Relaxed crystal structures

VPd2Cu (I4/mmm), relaxed in r2SCAN:
{"group": "I4/mmm", "cell": {"a": 3.846, "c": 7.445}, "sites": [["V", "2a", 0, 0, 0], ["Cu", "2b", 0, 0, 0.5], ["Pd", "4d", 0, 0.5, 0.25]]}

VPd2Cu (Pmmm), relaxed in r2SCAN:
{"group": "Pmmm", "cell": {"a": 2.771, "b": 5.463, "c": 3.655}, "sites": [["V", "1a", 0, 0, 0], ["Cu", "1e", 0, 0.5, 0], ["Pd", "2p", 0.5, 0.2521, 0.5]]}

V4Pd5Cu (P4/m), relaxed in r2SCAN:
{"group": "P4/m", "cell": {"a": 6.16, "c": 3.773}, "sites": [["Cu", "1a", 0, 0, 0], ["V", "4j", 0.4018, 0.2002, 0], ["Pd", "1d", 0.5, 0.5, 0.5], ["Pd", "4k", 0.0991, 0.2985, 0.5]]}

V4Pd5Cu (P4/m), relaxed in PBEsol:
{"group": "P4/m", "cell": {"a": 5.954, "c": 3.817}, "sites": [["Cu", "1a", 0, 0, 0], ["V", "4j", 0.4154, 0.198, 0], ["Pd", "1d", 0.5, 0.5, 0.5], ["Pd", "4k", 0.1, 0.2994, 0.5]]}

V3Pd5Cu (Imm2), relaxed in r2SCAN:
{"group": "Imm2", "cell": {"a": 2.745, "b": 11.333, "c": 8.167}, "sites": [["V", "2a", 0, 0, 0], ["V", "4d", 0, 0.3305, 0.004], ["Cu", "2a", 0, 0, 0.3403], ["Pd", "4d", 0, 0.3342, 0.3392], ["Pd", "2a", 0, 0, 0.6564], ["Pd", "4d", 0, 0.3419, 0.675]]}

V2Pd5Cu (Cmmm), relaxed in r2SCAN:
{"group": "Cmmm", "cell": {"a": 5.451, "b": 7.612, "c": 5.46}, "sites": [["Cu", "2a", 0, 0, 0], ["Pd", "2c", 0.5, 0, 0.5], ["V", "2b", 0.5, 0, 0], ["V", "2d", 0, 0, 0.5], ["Pd", "8m", 0.25, 0.25, 0.2453]]}

V4Pd3Cu (C222), relaxed in r2SCAN:
{"group": "C222", "cell": {"a": 5.476, "b": 7.452, "c": 5.487}, "sites": [["Cu", "2a", 0, 0, 0], ["Pd", "2c", 0.5, 0, 0.5], ["V", "2b", 0, 0.5, 0], ["V", "2d", 0, 0, 0.5], ["V", "4k", 0.25, 0.25, 0.2533], ["Pd", "4k", 0.25, 0.25, 0.7631]]}

Ni4Pd5Cu (P4/m), relaxed in r2SCAN:
{"group": "P4/m", "cell": {"a": 6.069, "c": 3.525}, "sites": [["Cu", "1a", 0, 0, 0], ["Ni", "4j", 0.4022, 0.2004, 0], ["Pd", "1d", 0.5, 0.5, 0.5], ["Pd", "4k", 0.1021, 0.3016, 0.5]]}

NiPdCu2 (P4/mmm), relaxed in PBEsol:
{"group": "P4/mmm", "cell": {"a": 3.622, "c": 3.641}, "sites": [["Pd", "1a", 0, 0, 0], ["Ni", "1c", 0.5, 0.5, 0], ["Cu", "2e", 0, 0.5, 0.5]]}

Ni4Pd3Cu (R-3m), relaxed in r2SCAN:
{"group": "R-3m", "cell": {"a": 5.257, "c": 12.67}, "sites": [["Cu", "3a", 0, 0, 0], ["Pd", "9e", 0.5, 0, 0], ["Ni", "3b", 0, 0, 0.5], ["Ni", "9d", 0.5, 0, 0.5]]}

Ni3Pd4Cu (R-3m), relaxed in r2SCAN:
{"group": "R-3m", "cell": {"a": 5.373, "c": 12.628}, "sites": [["Cu", "3a", 0, 0, 0], ["Ni", "9e", 0.5, 0, 0], ["Pd", "3b", 0, 0, 0.5], ["Pd", "9d", 0.5, 0, 0.5]]}

Ni2Pd3Cu (P-3m1), relaxed in r2SCAN:
{"group": "P-3m1", "cell": {"a": 2.697, "c": 12.605}, "sites": [["Cu", "1a", 0, 0, 0], ["Pd", "1b", 0, 0, 0.5], ["Pd", "2d", "1/3", "2/3", 0.1687], ["Ni", "2d", "1/3", "2/3", 0.6666]]}

Ni2Pd3Cu (P4/mmm), relaxed in r2SCAN:
{"group": "P4/mmm", "cell": {"a": 2.723, "c": 10.552}, "sites": [["Cu", "1a", 0, 0, 0], ["Pd", "2h", 0.5, 0.5, 0.1694], ["Ni", "2g", 0, 0, 0.3334], ["Pd", "1d", 0.5, 0.5, 0.5]]}

Ni2Pd3Cu (C2/m), relaxed in r2SCAN:
{"group": "C2/m", "cell": {"a": 7.996, "b": 3.865, "c": 5.235, "beta": 103.26}, "sites": [["Ni", "4i", 0.3321, 0, 0.1644], ["Pd", "2a", 0, 0, 0], ["Pd", "4i", 0.3344, 0, 0.6675], ["Cu", "2c", 0, 0, 0.5]]}

Ni2Pd3Cu (P4mm), relaxed in r2SCAN:
{"group": "P4mm", "cell": {"a": 2.71, "c": 10.601}, "sites": [["Cu", "1a", 0, 0, 0], ["Pd", "1b", 0.5, 0.5, 0.1701], ["Ni", "1a", 0, 0, 0.3371], ["Ni", "1b", 0.5, 0.5, 0.4726], ["Pd", "1a", 0, 0, 0.6383], ["Pd", "1b", 0.5, 0.5, 0.8317]]}
